Relaxed point defects in Sc3CuSiS7 (P63)

Each is one defect in a periodic cell, named by the atoms that it adds and removes. Nearby atoms may have rearranged, and its site needn't be the most stable one. Unless it was free, the lattice is the bulk crystal's, which may come from another functional.

Sc in place of one S atom (Cu6S41Sc19Si6, charge +5), relaxed in r2SCAN:
72
Lattice="9.3596 0 -5.7929 -4.6798 8.1057 -5.7929 4.6798 8.1057 5.7929" pbc="T T T"
Cu 4.552 8.264 -10.785
S 6.683 7.108 -8.347
Sc 2.295 9.203 -8.223
S 3.042 6.838 -8.079
S 4.724 10.286 -7.968
Cu 4.828 8.104 -7.861
S -0.165 8.799 -7.276
S 7.916 12.015 -7.263
S 6.275 3.602 -7.086
Sc 7.525 7.172 -6.061
Sc -1.999 6.751 -5.808
Sc 2.28 6.198 -5.703
Sc 6.901 14.162 -5.735
Sc 4.52 10.891 -5.562
S 2.791 8.948 -5.417
S -2.775 9.152 -5.255
S 6.499 9.276 -5.262
S 9.41 14.219 -5.325
Cu 4.754 7.942 -5.099
S 7.725 1.739 -4.892
S 4.992 5.777 -4.928
Sc 6.485 3.79 -4.479
S 2.946 12.765 -4.389
S 1.489 4.175 -4.257
S 0.174 7.215 -4.335
S 9.417 7.31 -4.294
S 0.078 10.763 -4.296
S 4.478 2.512 -4.243
S 6.262 12.301 -4.189
S 9.305 10.868 -4.147
Si -0.064 5.332 -3.378
Si 4.698 13.538 -3.407
Sc 0.541 13.088 -3.11
Sc 2.302 1.578 -2.994
Si 10.247 5.906 -2.987
Sc 1.966 9.398 -3.014
Sc 9.596 13.297 -2.96
Sc 11.3 9.581 -2.921
Sc -2.211 9.866 -2.881
Sc 7.03 9.793 -2.829
S 4.467 10.282 -2.56
S 2.74 7.039 -2.412
S 6.581 7.125 -2.373
Sc 4.641 5.469 -2.263
S 11.914 7.122 -2.247
Cu 4.641 8.158 -2.238
S 6.32 3.564 -1.645
S 9.148 8.894 -1.476
S 2.898 3.636 -1.388
S -0.166 8.951 -1.41
S 1.819 11.591 -1.407
S 7.668 11.968 -1.414
S 4.669 13.515 -1.273
S 9.29 5.325 -1.232
S -0.05 5.37 -1.204
Si 4.61 2.603 -0.646
Si 9.144 10.771 -0.559
Si 0.047 10.873 -0.477
Sc 0.48 2.938 -0.16
Sc 4.347 11.065 -0.093
Sc 2.153 6.608 -0.001
Sc 7.49 6.984 -0.02
S 4.676 5.918 0.352
S 6.425 9.291 0.363
S 2.724 9.093 0.515
Cu 4.657 8.076 0.648
S 9.74 7.316 1.462
S 2.874 12.608 1.513
S 1.716 4.425 1.577
S 6.582 7.086 3.294
S 4.488 10.12 3.412
Cu 4.598 7.922 3.48

Sc in place of one S atom (Cu6S41Sc19Si6, charge -1), loosely relaxed in r2SCAN:
72
Lattice="9.3596 0 -5.7929 -4.6798 8.1057 -5.7929 4.6798 8.1057 5.7929" pbc="T T T"
Cu 4.527 8.183 -10.86
Sc 1.979 9.166 -8.659
S 6.613 7.13 -8.284
S 2.99 6.857 -8.078
S 4.568 10.314 -8.13
Cu 4.729 8.152 -7.91
S -0.209 8.816 -7.205
S 7.769 11.941 -7.21
S 6.368 3.681 -7.112
Sc 6.841 14.172 -6.001
Sc 7.406 6.776 -5.881
Sc -2.002 6.843 -5.802
Sc 2.413 6.34 -5.684
Sc 4.562 11.033 -5.73
S 9.421 14.138 -5.356
S 2.842 9.059 -5.283
S -2.857 9.189 -5.281
S 6.512 9.23 -5.276
S 7.599 1.545 -5.189
Cu 4.737 7.981 -4.991
S 4.94 5.798 -4.868
S 0.235 7.31 -4.351
Sc 6.78 3.916 -4.299
S 1.626 4.293 -4.263
S 9.358 7.226 -4.282
S 3.014 12.711 -4.304
S 4.587 2.498 -4.213
S 0.037 10.83 -4.241
S 9.388 10.837 -4.156
S 6.349 12.314 -4.225
Si 9.012 5.173 -3.598
Si 0.037 5.43 -3.413
Si 4.778 13.476 -3.376
Sc 2.405 1.615 -2.947
Sc 1.983 9.442 -2.916
Sc 7.101 9.78 -2.887
Sc -2.325 9.858 -2.932
Sc 0.204 13.29 -2.937
Sc 9.57 13.319 -2.943
Sc 11.483 9.502 -2.842
S 4.58 10.318 -2.368
Sc 4.638 5.444 -2.285
S 6.609 7.127 -2.301
S 2.745 7.106 -2.171
Cu 4.674 8.172 -2.175
S 6.339 3.514 -1.611
S 9.285 8.891 -1.483
S -0.194 8.962 -1.456
S 2.941 3.661 -1.367
S 1.704 11.684 -1.443
S 7.78 11.917 -1.38
S 0.011 5.431 -1.28
S 9.33 5.342 -1.235
S 4.735 13.52 -1.247
Si 4.636 2.648 -0.59
Si 0.001 10.84 -0.501
Si 9.326 10.771 -0.531
Sc 0.197 3.074 -0.157
Sc 7.562 6.83 0.021
Sc 4.527 11.041 0.076
Sc 2.182 6.592 0.313
S 4.749 5.917 0.428
S 6.529 9.238 0.433
S 2.765 9.166 0.548
Cu 4.685 8.097 0.608
S 9.785 7.268 1.471
S 2.981 12.704 1.463
S 1.587 4.353 1.572
S 2.83 6.996 3.28
S 6.609 7.092 3.329
S 4.594 10.258 3.261
Cu 4.689 8.097 3.561

Sc in place of one S atom (Cu6S41Sc19Si6, charge -3), loosely relaxed in r2SCAN:
72
Lattice="9.3596 0 -5.7929 -4.6798 8.1057 -5.7929 4.6798 8.1057 5.7929" pbc="T T T"
Cu 4.553 9.199 -10.118
S 6.394 7.292 -8.368
S 3.041 7.232 -7.995
Cu 4.722 8.979 -7.744
S 6.396 3.506 -7.371
S -0.031 8.796 -7.212
S 7.662 11.895 -7.22
Sc 7.37 7.002 -6.088
Sc 8.73 3.072 -6.041
Sc 6.924 14.35 -5.923
Sc -2.164 6.703 -5.738
Sc 2.216 6.703 -5.664
S -2.909 9.115 -5.624
S 4.678 5.972 -5.416
Sc 4.716 10.945 -5.257
S 9.391 14.147 -5.28
Cu 4.732 8.133 -5.224
S 6.609 9.216 -5.06
S 2.81 9.158 -4.95
S 7.32 4.695 -4.561
S 9.514 7.416 -4.627
S 1.666 4.431 -4.277
S 0.029 7.363 -4.285
S 4.649 2.623 -4.238
S 0.08 10.788 -4.241
S 9.358 10.821 -4.167
S 6.525 12.486 -4.013
S 3.073 12.567 -4.001
Si -0.004 5.429 -3.461
Sc 6.59 1.111 -3.266
Si 8.613 5.998 -3.335
Sc -2.236 9.848 -3.277
Si 4.827 13.496 -3.23
Sc 5.002 5.052 -3.071
Sc 11.366 9.299 -3.007
Sc 0.149 13.166 -2.898
Sc 9.377 13.463 -2.882
Sc 8.96 3.51 -2.731
Sc 7.234 9.771 -2.726
Sc 2.373 1.436 -2.602
Sc 2.176 9.278 -2.505
S 2.99 6.833 -2.319
S 6.813 6.948 -2.25
Cu 4.84 8.002 -2.336
S 4.727 10.194 -2.22
S 6.518 3.375 -1.616
S 3.225 3.713 -1.487
S -0.303 8.948 -1.519
S 9.29 8.817 -1.448
S 1.62 11.633 -1.37
S -0.007 5.423 -1.338
S 7.817 11.837 -1.338
S 4.75 13.524 -1.135
S 9.382 5.066 -0.767
Si 4.795 2.612 -0.578
Si 9.428 10.744 -0.553
Si -0.124 10.811 -0.5
S 12.114 8.888 0.135
Sc 2.279 6.135 0.162
Sc 7.394 6.6 0.308
S 2.802 9.067 0.343
Sc 4.678 10.899 0.288
S 4.903 5.795 0.48
Cu 4.702 7.973 0.505
S 6.586 9.107 0.628
S 1.345 4.006 1.365
S 9.633 7.258 1.544
S 2.985 12.617 1.467
S 2.755 6.784 3.109
S 4.546 10.183 3.153
Cu 4.581 7.984 3.332
S 6.539 6.985 3.372

Sc in place of one S atom (Cu6S41Sc19Si6, charge +2, atomic moments summing to 0.7 μB), loosely relaxed in r2SCAN:
72
Lattice="9.3596 0 -5.7929 -4.6798 8.1057 -5.7929 4.6798 8.1057 5.7929" pbc="T T T"
Cu 4.729 8.202 -10.77
Sc 5.049 5.268 -8.713
S 2.927 6.998 -8.273
S 6.529 7.273 -8.139
Cu 4.589 8.397 -7.916
S 4.798 10.58 -7.74
S 6.454 3.552 -7.235
S -0.452 8.78 -7.245
S 7.785 11.888 -7.121
Sc -1.956 6.945 -5.899
Sc 9.19 3.034 -5.798
Sc 2.341 6.345 -5.822
Sc 7.433 6.712 -5.789
Sc 7.174 14.76 -5.525
S 9.589 14.153 -5.356
S 4.85 5.814 -5.311
S 2.81 8.932 -5.288
S -2.843 9.35 -5.277
S 7.489 1.098 -5.23
Sc 4.72 10.622 -5.189
Cu 4.744 7.923 -4.961
S 6.654 9.008 -5.05
S 3.108 12.596 -4.624
S 1.526 4.279 -4.358
S 0.219 7.326 -4.363
S 9.646 7.375 -4.446
S 6.405 12.469 -4.333
S 4.582 2.658 -4.235
S 7.797 4.595 -4.224
S 0.022 10.791 -4.174
S 9.423 10.911 -4.214
Si -0.016 5.431 -3.469
Si 4.738 13.484 -3.522
Si 9.711 5.572 -3.299
Sc 6.308 1.007 -3.022
Sc 2.238 1.81 -3.014
Sc 11.293 9.418 -3.013
Sc 4.865 5.045 -2.912
Sc 2.019 9.268 -2.9
Sc -2.213 9.883 -2.861
Sc 7.245 10.051 -2.862
Sc -0.011 13.314 -2.751
S 3.011 6.907 -2.452
S 4.659 10.17 -2.497
S 12.05 6.961 -2.216
Cu 4.939 7.992 -2.17
S 6.706 6.685 -1.949
S 1.757 11.66 -1.559
S 6.162 3.146 -1.541
S 2.995 3.798 -1.452
Sc 8.115 4.649 -1.485
S -0.158 8.907 -1.458
S 9.164 8.976 -1.504
S 7.836 12.065 -1.424
S 4.648 13.499 -1.394
S -0.007 5.411 -1.33
Si 0.077 10.816 -0.563
Si 9.376 10.864 -0.568
Si 4.404 2.554 -0.463
Sc 2.199 6.361 -0.121
Sc 4.332 11.112 -0.103
S 2.68 9.221 0.339
S 6.329 9.359 0.398
S 4.599 5.953 0.649
Sc 6.946 6.913 0.605
Cu 4.502 8.147 0.688
S 1.701 4.31 1.404
S 9.502 7.306 1.362
S 2.905 12.796 1.419
S 6.488 7.063 3.253
S 4.472 10.266 3.358
Cu 4.581 8.104 3.554

Sc in place of one S atom (Cu6S41Sc19Si6, charge +4, atomic moments summing to 0.6 μB), loosely relaxed in r2SCAN:
72
Lattice="9.3596 0 -5.7929 -4.6798 8.1057 -5.7929 4.6798 8.1057 5.7929" pbc="T T T"
Cu 4.743 8.19 -10.772
Sc 5.057 5.253 -8.753
S 2.936 7.007 -8.296
S 6.504 7.299 -8.169
Cu 4.567 8.437 -7.905
S 4.801 10.634 -7.709
S 6.469 3.586 -7.211
S -0.448 8.772 -7.236
S 7.803 11.851 -7.116
Sc 9.235 2.975 -5.868
Sc 7.364 6.704 -5.865
Sc -1.933 6.934 -5.887
Sc 2.327 6.329 -5.848
Sc 7.187 14.781 -5.508
S 9.6 14.146 -5.391
S 4.859 5.811 -5.284
S 2.819 8.943 -5.309
S -2.835 9.354 -5.265
S 7.509 1.11 -5.224
S 6.65 9 -5.054
Sc 4.744 10.577 -5.142
Cu 4.734 7.914 -4.943
S 3.111 12.603 -4.662
S 1.531 4.275 -4.36
S 0.239 7.327 -4.361
S 9.543 7.405 -4.428
S 6.413 12.461 -4.346
S 4.582 2.667 -4.222
S 7.761 4.524 -4.249
S 0.026 10.797 -4.157
S 9.448 10.908 -4.21
Si 9.588 5.509 -3.596
Si -0.002 5.434 -3.457
Si 4.756 13.487 -3.53
Sc 6.293 0.994 -3.027
Sc 2.256 1.802 -3.008
Sc 11.312 9.446 -2.954
Sc 4.787 5.032 -2.888
Sc 2.012 9.268 -2.923
Sc 7.283 10.103 -2.877
Sc -2.165 9.844 -2.842
Sc -0.018 13.319 -2.72
S 4.681 10.161 -2.493
S 3.037 6.926 -2.445
S 12.015 6.954 -2.206
Cu 4.988 7.979 -2.15
S 6.75 6.644 -1.916
Sc 8.05 4.585 -1.55
S 1.787 11.644 -1.559
S 6.126 3.145 -1.539
S 9.165 9.005 -1.49
S 2.96 3.784 -1.42
S -0.127 8.878 -1.438
S 7.848 12.095 -1.422
S 4.652 13.497 -1.403
S 0.009 5.42 -1.318
Si 0.108 10.8 -0.561
Si 9.382 10.894 -0.554
Si 4.368 2.536 -0.436
Sc 2.216 6.479 -0.115
Sc 4.301 11.127 -0.103
S 2.668 9.184 0.379
S 6.341 9.364 0.391
S 4.603 5.972 0.664
Sc 6.923 6.972 0.671
Cu 4.521 8.172 0.736
S 1.731 4.328 1.394
S 9.49 7.31 1.357
S 2.91 12.803 1.435
S 6.486 7.075 3.258
S 4.48 10.248 3.328
Cu 4.557 8.087 3.613

Sc in place of one S atom (Cu6S41Sc19Si6, charge +6, atomic moments summing to 0.8 μB), relaxed in r2SCAN:
72
Lattice="9.3596 0 -5.7929 -4.6798 8.1057 -5.7929 4.6798 8.1057 5.7929" pbc="T T T"
Cu 4.511 8.251 -10.688
S 6.7 7.117 -8.314
Sc 2.283 9.199 -8.171
S 3.055 6.838 -8.124
S 4.724 10.279 -7.959
Cu 4.834 8.097 -7.834
S -0.195 8.783 -7.269
S 7.918 12.015 -7.25
S 6.31 3.585 -7.064
Sc 7.521 7.174 -6.018
Sc -1.937 6.738 -5.863
Sc 6.862 14.119 -5.751
Sc 2.278 6.19 -5.727
Sc 4.513 10.897 -5.549
S 2.784 8.945 -5.426
S 6.496 9.283 -5.256
S 9.437 14.242 -5.343
S -2.83 9.114 -5.24
Cu 4.746 7.955 -5.074
S 5.006 5.789 -4.927
S 7.767 1.763 -4.844
Sc 6.472 3.84 -4.44
S 2.94 12.758 -4.394
S 1.489 4.18 -4.269
S 0.182 7.227 -4.343
S 9.431 7.33 -4.285
S 0.043 10.748 -4.292
S 4.507 2.502 -4.245
S 6.265 12.291 -4.179
S 9.306 10.884 -4.143
Si -0.06 5.343 -3.389
Si 4.695 13.533 -3.419
Sc 0.527 13.087 -3.111
Sc 2.291 1.571 -3.032
Si 10.249 5.905 -2.992
Sc 1.957 9.394 -3.012
Sc 9.645 13.293 -2.956
Sc 11.282 9.562 -2.936
Sc 7.023 9.799 -2.815
Sc -2.202 9.85 -2.843
S 4.457 10.283 -2.569
S 2.738 7.039 -2.415
S 6.578 7.12 -2.374
Sc 4.636 5.481 -2.235
S 11.918 7.11 -2.238
Cu 4.638 8.161 -2.241
S 6.302 3.557 -1.625
S 9.148 8.894 -1.474
S 2.881 3.611 -1.397
S -0.158 8.952 -1.395
S 1.818 11.601 -1.414
S 7.701 11.986 -1.415
S 4.688 13.504 -1.287
S 9.28 5.316 -1.243
S -0.044 5.383 -1.214
Si 4.591 2.589 -0.638
Si 9.168 10.772 -0.563
Si 0.058 10.876 -0.47
Sc 0.502 2.982 -0.224
Sc 4.339 11.066 -0.098
Sc 2.146 6.619 -0.002
Sc 7.485 6.981 -0.019
S 6.424 9.301 0.328
S 4.668 5.918 0.353
S 2.725 9.098 0.504
Cu 4.659 8.081 0.635
S 9.74 7.31 1.452
S 2.871 12.63 1.503
S 1.708 4.42 1.569
S 6.582 7.09 3.258
Cu 4.59 7.917 3.42
S 4.481 10.116 3.392

Sc in place of one S atom (Cu6S41Sc19Si6, charge -2, atomic moments summing to 0.7 μB), loosely relaxed in r2SCAN:
72
Lattice="9.3596 0 -5.7929 -4.6798 8.1057 -5.7929 4.6798 8.1057 5.7929" pbc="T T T"
Cu 4.556 9.188 -10.105
S 6.394 7.303 -8.359
S 3.062 7.212 -8.016
Cu 4.708 8.979 -7.729
S 6.408 3.492 -7.362
S -0.032 8.795 -7.198
S 7.671 11.895 -7.223
Sc 7.38 6.999 -6.092
Sc 8.782 3.054 -6.037
Sc 6.924 14.362 -5.909
Sc -2.145 6.72 -5.747
Sc 2.207 6.697 -5.683
S -2.917 9.134 -5.623
S 4.675 5.963 -5.409
Sc 4.716 10.951 -5.26
S 9.405 14.159 -5.301
Cu 4.736 8.118 -5.201
S 6.606 9.213 -5.085
S 2.815 9.152 -4.975
S 7.325 4.676 -4.58
S 9.473 7.412 -4.586
S 1.659 4.425 -4.286
S 0.036 7.366 -4.281
S 4.646 2.611 -4.233
S 0.095 10.789 -4.232
S 9.362 10.829 -4.17
S 6.522 12.48 -4.014
S 3.065 12.568 -4.008
Si 0 5.433 -3.455
Si 8.59 5.971 -3.319
Sc -2.232 9.86 -3.275
Sc 6.578 1.095 -3.238
Si 4.822 13.489 -3.23
Sc 4.951 5.032 -3.076
Sc 11.357 9.311 -3.016
Sc 0.151 13.171 -2.884
Sc 9.416 13.427 -2.922
Sc 7.238 9.809 -2.757
Sc 8.979 3.517 -2.711
Sc 2.375 1.44 -2.619
Sc 2.178 9.297 -2.532
S 2.988 6.843 -2.318
S 6.79 6.897 -2.251
Cu 4.849 8.004 -2.342
S 4.722 10.197 -2.236
S 6.516 3.384 -1.622
S 3.219 3.709 -1.48
S 9.275 8.817 -1.459
S -0.284 8.943 -1.517
S 1.632 11.639 -1.364
S 0.003 5.424 -1.33
S 7.833 11.845 -1.347
S 4.746 13.517 -1.134
S 9.391 5.083 -0.758
Si 4.8 2.618 -0.569
Si 9.432 10.737 -0.549
Si -0.114 10.811 -0.506
Sc 2.288 6.137 0.159
S 12.106 8.896 0.166
Sc 7.381 6.598 0.317
S 2.785 9.048 0.342
Sc 4.653 10.906 0.273
S 4.884 5.801 0.49
Cu 4.699 7.98 0.509
S 6.576 9.118 0.613
S 1.358 4.021 1.37
S 9.63 7.255 1.548
S 2.976 12.632 1.476
S 2.746 6.799 3.133
S 4.541 10.182 3.15
Cu 4.58 7.985 3.337
S 6.545 6.998 3.361

Sc in place of one Cu atom (Cu5S42Sc19Si6, charge +2), relaxed in r2SCAN:
72
Lattice="9.3596 0 -5.7929 -4.6798 8.1057 -5.7929 4.6798 8.1057 5.7929" pbc="T T T"
Sc 4.679 8.104 -9.806
S 2.945 7.032 -8.181
S 6.503 7.122 -8.204
S 4.621 10.155 -8.185
S 6.477 3.447 -7.211
S -0.252 8.876 -7.21
S 7.811 11.994 -7.211
Cu 4.721 8.097 -7.101
Sc 9.049 3.025 -5.933
Sc -1.908 6.858 -5.931
Sc 6.891 14.429 -5.935
Sc 2.267 6.468 -5.773
Sc 7.314 6.843 -5.779
Sc 4.455 11.012 -5.774
S 7.498 0.941 -5.318
S 4.781 5.967 -5.27
S 2.765 9.094 -5.264
S -2.943 9.246 -5.323
S 6.47 9.258 -5.265
S 9.474 14.127 -5.317
Cu 4.663 8.104 -4.668
S 1.547 4.328 -4.337
S 7.598 4.562 -4.327
S 9.521 7.283 -4.334
S 0.144 7.351 -4.325
S 6.291 12.408 -4.325
S 2.974 12.713 -4.333
S 4.634 2.722 -4.188
S 0.036 10.837 -4.189
S 9.356 10.757 -4.188
Si -0.024 5.436 -3.427
Si 9.341 5.369 -3.426
Si 4.721 13.516 -3.423
Sc 6.472 1.259 -2.977
Sc 2.382 1.727 -2.969
Sc 11.354 9.306 -2.969
Sc -2.148 9.984 -2.984
Sc 9.709 13.081 -2.977
Sc 0.303 13.289 -2.97
Sc 4.92 5.195 -2.851
Sc 2.033 9.36 -2.848
Sc 7.083 9.771 -2.846
S 2.862 6.93 -2.401
S 6.616 7.118 -2.402
S 4.567 10.276 -2.4
Cu 4.684 8.108 -2.081
S 6.402 3.441 -1.459
S -0.229 8.943 -1.456
S 7.854 11.929 -1.456
S 3.067 3.797 -1.429
S 9.219 8.863 -1.425
S 1.749 11.652 -1.426
S -0.028 5.444 -1.29
S 9.337 5.357 -1.289
S 4.732 13.516 -1.288
Si 4.642 2.698 -0.529
Si 0.007 10.839 -0.527
Si 9.38 10.779 -0.527
Sc 2.276 6.394 0.015
Sc 7.366 6.883 0.018
Sc 4.4 11.042 0.016
S 4.819 5.935 0.411
S 2.73 9.07 0.414
S 6.483 9.309 0.41
Cu 4.677 8.103 0.65
S 1.534 4.236 1.443
S 9.606 7.32 1.444
S 2.901 12.759 1.44
S 2.884 6.908 3.279
S 6.622 7.147 3.277
S 4.542 10.269 3.278
Cu 4.683 8.109 3.521

Sc in place of one Cu atom (Cu5S42Sc19Si6, charge +3, atomic moments summing to 0.8 μB), loosely relaxed in r2SCAN:
72
Lattice="9.3596 0 -5.7929 -4.6798 8.1057 -5.7929 4.6798 8.1057 5.7929" pbc="T T T"
Sc 4.699 8.091 -9.778
S 6.459 7.048 -8.181
S 4.627 10.157 -8.186
S 3.028 7.143 -8.054
S 6.48 3.414 -7.219
S -0.247 8.89 -7.219
S 7.813 12.02 -7.219
Cu 4.823 8.178 -6.934
Sc -1.912 6.848 -5.951
Sc 6.907 14.428 -5.954
Sc 9.059 2.991 -5.947
Sc 7.333 6.749 -5.793
Sc 4.419 11.079 -5.788
Sc 2.235 6.483 -5.702
S 6.363 9.19 -5.363
S 7.515 0.92 -5.314
S -2.937 9.235 -5.318
S 9.461 14.121 -5.307
S 4.776 5.967 -5.249
S 2.753 9.133 -5.243
Cu 4.578 8.075 -4.492
S 9.513 7.263 -4.361
S 1.537 4.329 -4.333
S 7.603 4.525 -4.325
S 0.11 7.35 -4.317
S 6.301 12.393 -4.329
S 2.98 12.746 -4.327
S 4.62 2.733 -4.202
S 9.315 10.699 -4.217
S 0.058 10.86 -4.202
Si -0.045 5.427 -3.43
Si 9.344 5.356 -3.435
Si 4.744 13.519 -3.42
Sc 6.461 1.303 -3.002
Sc 2.38 1.735 -2.975
Sc 11.346 9.28 -2.995
Sc -2.119 10.064 -3.031
Sc 9.726 13 -3.019
Sc 0.316 13.304 -2.994
Sc 7.056 9.755 -2.853
Sc 4.92 5.203 -2.832
Sc 2.032 9.393 -2.829
S 2.868 6.944 -2.444
S 6.616 7.132 -2.414
S 4.57 10.276 -2.402
Cu 4.684 8.111 -1.986
S 6.411 3.457 -1.46
S -0.252 8.956 -1.494
S 7.858 11.914 -1.481
S 3.065 3.808 -1.43
S 9.207 8.846 -1.435
S 1.746 11.668 -1.424
S -0.022 5.429 -1.295
S 9.337 5.369 -1.298
S 4.758 13.524 -1.287
Si -0.003 10.84 -0.551
Si 4.646 2.708 -0.539
Si 9.374 10.763 -0.541
Sc 2.29 6.376 -0.013
Sc 7.396 6.917 0.008
Sc 4.402 11.039 0.015
S 4.834 5.945 0.382
S 2.72 9.06 0.385
S 6.478 9.318 0.403
Cu 4.673 8.107 0.671
S 1.54 4.226 1.436
S 2.886 12.745 1.43
S 9.662 7.321 1.459
S 2.887 6.904 3.253
S 6.628 7.16 3.263
S 4.537 10.262 3.259
Cu 4.681 8.107 3.527

Sc in place of one Cu atom (Cu5S42Sc19Si6, charge +1, atomic moments summing to 0.7 μB), loosely relaxed in r2SCAN:
72
Lattice="9.3596 0 -5.7929 -4.6798 8.1057 -5.7929 4.6798 8.1057 5.7929" pbc="T T T"
Sc 4.68 8.128 -9.816
S 2.964 7.013 -8.186
S 6.497 7.115 -8.203
S 4.613 10.154 -8.179
S 6.462 3.458 -7.217
S -0.23 8.868 -7.213
S 7.811 11.998 -7.207
Cu 4.725 8.099 -7.096
Sc 9.046 3.009 -5.935
Sc -1.927 6.91 -5.925
Sc 6.934 14.415 -5.93
Sc 2.259 6.483 -5.8
Sc 7.304 6.843 -5.789
Sc 4.456 11.011 -5.797
S 7.499 0.94 -5.365
S -2.944 9.263 -5.368
S 4.775 5.966 -5.262
S 9.478 14.119 -5.332
S 2.769 9.098 -5.245
S 6.47 9.252 -5.246
Cu 4.662 8.101 -4.659
S 1.547 4.341 -4.338
S 7.592 4.563 -4.331
S 9.509 7.283 -4.334
S 0.151 7.364 -4.317
S 6.292 12.394 -4.321
S 2.98 12.707 -4.332
S 4.64 2.716 -4.186
S 0.03 10.837 -4.188
S 9.356 10.757 -4.188
Si -0.025 5.447 -3.426
Si 9.333 5.37 -3.425
Si 4.728 13.511 -3.423
Sc 6.533 1.26 -2.996
Sc 2.397 1.721 -2.955
Sc 11.352 9.302 -2.951
Sc -2.187 9.982 -2.996
Sc 9.687 13.095 -2.99
Sc 0.306 13.278 -2.958
Sc 4.924 5.187 -2.846
Sc 2.022 9.345 -2.84
Sc 7.077 9.772 -2.835
S 2.864 6.921 -2.381
S 6.614 7.112 -2.384
S 4.563 10.272 -2.38
Cu 4.683 8.104 -2.076
S 6.407 3.448 -1.454
S -0.241 8.939 -1.454
S 7.846 11.93 -1.452
S 3.078 3.793 -1.427
S 9.205 8.869 -1.424
S 1.749 11.634 -1.425
S -0.023 5.443 -1.289
S 9.342 5.365 -1.292
S 4.721 13.517 -1.288
Si 4.655 2.687 -0.528
Si -0.002 10.835 -0.53
Si 9.373 10.785 -0.524
Sc 2.276 6.391 0.035
Sc 7.372 6.881 0.038
Sc 4.393 11.049 0.033
S 4.821 5.934 0.42
S 2.727 9.07 0.425
S 6.483 9.311 0.42
Cu 4.676 8.104 0.644
S 1.524 4.238 1.442
S 9.622 7.312 1.442
S 2.899 12.776 1.442
S 2.885 6.905 3.262
S 6.626 7.147 3.258
S 4.542 10.27 3.267
Cu 4.686 8.107 3.485

Sc in place of one Si atom (Cu6S42Sc19Si5, charge -1), loosely relaxed in r2SCAN:
72
Lattice="9.3596 0 -5.7929 -4.6798 8.1057 -5.7929 4.6798 8.1057 5.7929" pbc="T T T"
Cu 4.679 8.142 -10.896
Sc 4.915 5.209 -8.596
S 6.6 7.138 -8.281
S 2.897 6.983 -8.143
S 4.603 10.382 -8.143
Cu 4.716 8.203 -8.009
S 6.425 3.387 -7.313
S -0.128 8.943 -7.175
S 7.733 11.958 -7.196
Sc 8.98 2.986 -5.877
Sc 7.458 6.942 -5.876
Sc 2.259 6.499 -5.712
Sc -2.08 6.814 -5.708
Sc 4.497 11.07 -5.64
Sc 6.882 14.571 -5.636
S 4.768 5.933 -5.442
S -2.849 9.261 -5.435
S 7.417 0.992 -5.244
S 2.787 9.114 -5.244
S 6.503 9.288 -5.247
S 9.433 14.065 -5.239
Cu 4.71 8.079 -5.109
S 7.466 4.622 -4.518
S 9.636 7.439 -4.524
S 1.598 4.323 -4.311
S 0.137 7.332 -4.308
S 4.678 2.641 -4.175
S 0.051 10.838 -4.174
S 9.303 10.835 -4.174
S 6.285 12.414 -4.139
S 2.926 12.67 -4.141
Si -0.001 5.405 -3.438
Si 4.679 13.512 -3.28
Sc 9.369 5.405 -3.225
Sc 5.109 5.086 -3.075
Sc 11.21 9.244 -3.075
Sc -2.275 9.991 -3.072
Sc 6.698 1.275 -2.839
Sc 2.394 1.65 -2.807
Sc 2.053 9.352 -2.81
Sc 7.115 9.769 -2.839
Sc 0.224 13.274 -2.837
S 2.889 6.926 -2.492
S 6.689 7.04 -2.356
S 4.599 10.217 -2.351
S 12.116 6.901 -2.348
Cu 4.746 8.031 -2.214
S 3.211 3.87 -1.523
S -0.275 8.952 -1.521
S 6.489 3.535 -1.407
S 9.179 8.82 -1.406
S 1.678 11.628 -1.387
S 7.807 11.847 -1.385
S 0 5.403 -1.314
S 4.682 13.511 -1.165
S 9.362 5.408 -0.816
Si 4.724 2.766 -0.517
Si 9.391 10.736 -0.517
Si -0.076 10.814 -0.516
Sc 2.28 6.274 -0.092
Sc 4.497 11.008 0.077
Sc 7.332 6.786 0.154
S 2.758 9.123 0.353
S 4.792 5.93 0.548
S 6.495 9.238 0.552
Cu 4.638 8.089 0.689
S 1.631 4.152 1.267
S 2.943 12.668 1.483
S 9.505 7.347 1.655
S 4.559 10.252 3.309
S 6.55 7.121 3.445
Cu 4.583 8.089 3.581
